Relaxed structures: Fm-3m NiO(100) on Pm-3m BaZrO3(100)

2 cells of NiO(100) on 2 of BaZrO3(100), with [011] along [011]; the film is strained by +1.2% and +1.0% in the plane and −0.3% along its normal. The learned potential PET-MAD placed the film on the substrate, for up to three pairs of terminations. DFT then relaxed up to 6 Å on each side of the interface, with the rest of the substrate held and the rest of the film rigid, and the same atoms of each slab alone.

The interface (10 Ba, 36 Ni, 66 O and 10 Zr atoms), relaxed in r2SCAN+rVV10:
122
Lattice="4.1947 4.1947 0 -4.1947 4.1947 0 0 0 51.2" pbc="T T F"
O 2.089 2.092 6.705
O 2.089 6.287 6.705
Ba -4.188 4.197 6.855
Ba 0.007 4.197 6.855
Zr -2.097 2.097 8.747
Zr -2.097 6.291 8.747
O -0.001 2.091 8.773
O -2.1 4.192 8.773
O 2.095 4.192 8.773
O -0.001 6.285 8.773
Ba -4.195 4.194 10.92
Ba 0 4.194 10.92
O -2.098 6.291 10.897
O 2.097 6.29 10.897
Zr -2.097 2.097 12.987
O 0 2.097 12.987
Zr 2.097 2.097 12.987
O -2.097 4.195 12.987
O 2.097 4.195 12.987
O 0 6.292 12.987
Ba 0 0 15.084
O -2.097 2.097 15.084
O 2.097 2.097 15.084
Ba 0 4.195 15.084
Zr -2.097 2.097 17.182
O 0 2.097 17.182
Zr 2.097 2.097 17.182
O -2.097 4.195 17.182
O 2.097 4.195 17.182
O 0 6.292 17.182
Ba 0 0 19.279
O -2.097 2.097 19.279
O 2.097 2.097 19.279
Ba 0 4.195 19.279
Zr -2.097 2.098 21.385
O 0.001 2.085 21.39
Zr 2.098 2.098 21.385
O -2.084 4.195 21.39
O 2.086 4.195 21.39
O 0.001 6.305 21.39
O -2.096 2.098 23.503
O -2.096 6.293 23.503
Ba 0.001 0.001 23.555
Ba 0.001 4.196 23.555
Zr -2.096 2.099 25.565
O 0.002 2.099 25.572
Zr 2.099 2.099 25.565
O -2.095 4.196 25.572
O 2.101 4.196 25.572
O 0.002 6.293 25.572
O -2.093 2.098 27.732
Ni 0.004 2.101 27.712
Ni -2.095 4.196 27.712
Ni 2.1 4.196 27.712
O -2.093 6.293 27.732
Ni 0.004 6.295 27.712
O -4.189 4.195 27.824
O 0.006 4.195 27.824
Ni 0.003 0.004 29.809
Ni -2.095 2.101 29.819
O 0.001 2.101 29.794
Ni 2.1 2.101 29.819
O -2.095 4.2 29.794
Ni 0.003 4.198 29.809
O 2.1 4.2 29.794
O 0.001 6.296 29.794
O -0.003 0.01 31.879
O -2.101 2.108 31.867
Ni -0.003 2.108 31.869
O 2.094 2.108 31.867
Ni -2.1 4.205 31.869
O -0.003 4.205 31.879
Ni 2.094 4.205 31.869
Ni -0.003 6.302 31.869
Ni -0.008 0.015 33.932
Ni -2.105 2.113 33.932
O -0.008 2.112 33.932
Ni 2.089 2.112 33.932
O -2.105 4.21 33.932
Ni -0.008 4.21 33.932
O 2.089 4.21 33.932
O -0.008 6.307 33.932
O -0.012 0.019 36
O -2.109 2.116 36
Ni -0.012 2.116 36
O 2.086 2.116 36
Ni -2.109 4.213 36
O -0.012 4.213 36
Ni 2.086 4.213 36
Ni -0.012 6.311 36
Ni -0.015 0.022 38.067
Ni -2.113 2.12 38.067
O -0.015 2.12 38.067
Ni 2.082 2.12 38.067
O -2.113 4.217 38.067
Ni -0.015 4.217 38.067
O 2.082 4.217 38.067
O -0.015 6.314 38.067
O -0.016 0.022 40.147
O -2.113 2.118 40.147
O 2.082 2.119 40.147
O -0.016 4.216 40.147
Ni -0.015 2.119 40.164
Ni -2.113 4.216 40.163
Ni 2.082 4.216 40.164
Ni -0.015 6.313 40.163
O -0.017 2.118 42.237
O -2.114 4.215 42.235
O 2.08 4.215 42.237
O -0.017 6.312 42.235
Ni -0.017 0.02 42.255
Ni -2.114 2.118 42.256
Ni 2.081 2.118 42.255
Ni -0.017 4.215 42.256
Ni -0.016 2.116 44.341
Ni -2.113 4.214 44.339
Ni 2.082 4.213 44.341
Ni -0.015 6.311 44.339
O -0.016 0.019 44.356
O -2.113 2.116 44.356
O 2.081 2.117 44.356
O -0.016 4.213 44.356

The strained slab of Fm-3m NiO(100) alone (36 Ni and 36 O atoms), relaxed in r2SCAN+rVV10:
72
Lattice="4.1947 4.1947 0 -4.1947 4.1947 0 0 0 30.24" pbc="T T F"
O -2.088 2.096 6.852
Ni 0.013 2.093 6.868
O -4.185 4.193 6.852
Ni -2.085 4.19 6.869
O 0.01 4.193 6.852
Ni 2.11 4.19 6.868
O -2.088 6.291 6.852
Ni 0.013 6.288 6.869
Ni -2.092 2.101 8.896
O 0.003 2.103 8.911
Ni -4.19 4.199 8.896
O -2.094 4.2 8.911
Ni 0.005 4.199 8.896
O 2.101 4.2 8.911
Ni -2.093 6.296 8.896
O 0.003 6.297 8.911
O 0.005 0.005 10.981
O -2.093 2.102 10.981
Ni 0.005 2.103 10.977
O 2.102 2.102 10.98
Ni -2.093 4.2 10.977
O 0.005 4.2 10.981
Ni 2.102 4.2 10.977
Ni 0.005 6.297 10.977
Ni 0.005 0.006 13.053
Ni -2.092 2.104 13.053
O 0.005 2.104 13.053
Ni 2.102 2.104 13.053
O -2.092 4.201 13.053
Ni 0.005 4.201 13.053
O 2.102 4.201 13.053
O 0.005 6.298 13.053
O 0.001 0.01 15.121
O -2.096 2.107 15.121
Ni 0.001 2.107 15.121
O 2.099 2.107 15.121
Ni -2.096 4.205 15.121
O 0.001 4.205 15.121
Ni 2.099 4.205 15.121
Ni 0.001 6.302 15.121
Ni -0.002 0.014 17.188
Ni -2.1 2.111 17.188
O -0.002 2.111 17.188
Ni 2.095 2.111 17.188
O -2.1 4.208 17.188
Ni -0.002 4.208 17.188
O 2.095 4.208 17.188
O -0.002 6.306 17.188
O -0.003 0.013 19.268
O -2.1 2.109 19.269
Ni -0.002 2.11 19.285
O 2.095 2.11 19.268
Ni -2.1 4.207 19.285
O -0.003 4.207 19.269
Ni 2.095 4.207 19.285
Ni -0.002 6.304 19.285
Ni -0.004 0.011 21.377
Ni -2.101 2.109 21.377
O -0.004 2.109 21.358
Ni 2.094 2.109 21.377
O -2.101 4.206 21.356
Ni -0.004 4.206 21.377
O 2.093 4.207 21.358
O -0.004 6.303 21.356
O -0.003 0.011 23.477
O -2.1 2.107 23.478
Ni -0.002 2.107 23.462
O 2.094 2.108 23.477
Ni -2.1 4.205 23.46
O -0.003 4.205 23.478
Ni 2.095 4.205 23.462
Ni -0.002 6.302 23.46

The interface (10 Ba, 36 Ni, 66 O and 10 Zr atoms), relaxed in r2SCAN+rVV10:
122
Lattice="4.1947 4.1947 0 -4.1947 4.1947 0 0 0 51.2" pbc="T T F"
O 0.002 2.095 6.578
O -2.094 4.192 6.579
O 2.101 4.192 6.579
Zr -2.099 6.288 6.606
O 0.002 6.289 6.578
Zr 2.095 6.288 6.606
Ba -0.002 4.192 8.513
Ba 4.193 4.192 8.513
O -2.095 2.096 8.589
O -2.095 6.29 8.589
O 0.001 2.095 10.699
Zr 2.095 2.096 10.709
O -2.094 4.194 10.701
O 2.1 4.194 10.701
O 0.001 6.289 10.699
Zr 2.095 6.291 10.709
Ba 0 0 12.784
O -2.097 2.097 12.784
O 2.097 2.097 12.784
Ba 0 4.195 12.784
Zr -2.097 2.097 14.881
O 0 2.097 14.881
Zr 2.097 2.097 14.881
O -2.097 4.195 14.881
O 2.097 4.195 14.881
O 0 6.292 14.881
Ba 0 0 16.978
O -2.097 2.097 16.978
O 2.097 2.097 16.978
Ba 0 4.195 16.978
Zr -2.097 2.097 19.076
O 0 2.097 19.076
Zr 2.097 2.097 19.076
O -2.097 4.195 19.076
O 2.097 4.195 19.076
O 0 6.292 19.076
Ba -0.001 0.002 21.166
O -2.098 2.099 21.191
O 2.097 2.099 21.191
Ba -0.001 4.196 21.166
Zr -2.1 2.101 23.338
O -0.002 2.09 23.302
Zr 2.095 2.101 23.338
O -2.088 4.198 23.302
O 2.085 4.198 23.302
O -0.001 6.306 23.302
Ba -0.008 0.008 25.249
Ba -0.008 4.202 25.249
O -2.094 2.098 25.414
O -2.094 6.294 25.414
Ni -2.09 2.098 27.538
Ni -2.09 6.293 27.538
O 0.009 2.1 27.814
O -2.09 4.194 27.814
O 2.105 4.194 27.814
O 0.009 6.294 27.814
Ni -4.173 4.183 28.045
Ni 0.022 4.183 28.045
O -2.089 2.099 29.896
Ni 0.009 2.098 29.898
Ni -2.087 4.196 29.898
Ni 2.108 4.196 29.898
O -2.089 6.294 29.896
Ni 0.009 6.292 29.898
O 0.003 0.007 29.98
O 0.003 4.202 29.98
Ni 0.003 0.008 32.003
Ni -2.095 2.106 31.961
O 0.003 2.106 31.981
Ni 2.1 2.106 31.961
O -2.095 4.203 31.981
Ni 0.003 4.202 32.003
O 2.099 4.203 31.981
O 0.003 6.301 31.981
O -0.003 0.013 34.043
O -2.101 2.111 34.043
Ni -0.003 2.111 34.043
O 2.094 2.11 34.043
Ni -2.101 4.208 34.043
O -0.003 4.208 34.043
Ni 2.094 4.208 34.043
Ni -0.003 6.305 34.043
Ni -0.007 0.017 36.111
Ni -2.104 2.114 36.111
O -0.007 2.114 36.111
Ni 2.09 2.114 36.111
O -2.104 4.212 36.111
Ni -0.007 4.212 36.111
O 2.09 4.212 36.111
O -0.007 6.309 36.111
O -0.011 0.02 38.178
O -2.108 2.118 38.178
Ni -0.011 2.118 38.178
O 2.087 2.118 38.178
Ni -2.108 4.215 38.178
O -0.011 4.215 38.178
Ni 2.087 4.215 38.178
Ni -0.011 6.312 38.178
Ni -0.011 0.019 40.275
Ni -2.108 2.117 40.275
O -0.011 2.116 40.258
Ni 2.087 2.116 40.275
O -2.108 4.214 40.258
Ni -0.011 4.214 40.275
O 2.086 4.214 40.258
O -0.011 6.312 40.258
O -0.012 0.019 42.348
O -2.11 2.115 42.346
O 2.085 2.116 42.348
O -0.012 4.213 42.346
Ni -0.012 2.116 42.367
Ni -2.109 4.213 42.367
Ni 2.085 4.213 42.367
Ni -0.012 6.31 42.367
Ni -0.011 0.017 44.452
Ni -2.108 2.114 44.45
O -0.011 2.114 44.468
Ni 2.086 2.114 44.452
O -2.109 4.212 44.467
Ni -0.011 4.212 44.45
O 2.086 4.211 44.468
O -0.011 6.309 44.467
